Relaxed structures from a DFT study of the gas-phase insertion SiH2Cl2 + SiH2 → SiH2ClSiH2Cl

They can include metastable forms and fragments. Learned potentials proposed many of the starting structures.

A free molecule (2 Cl, 4 H and 2 Si atoms, singlet), relaxed in ωB97X-D3(BJ):
8
pbc="F F F"
Cl 0.85 -1.568 1.957
Si 0.831 -0.812 0.038
H 0.546 -1.921 -0.903
H 2.165 -0.238 -0.256
Si -0.83 0.812 -0.038
H -2.164 0.237 0.255
H -0.547 1.922 0.903
Cl -0.85 1.568 -1.957
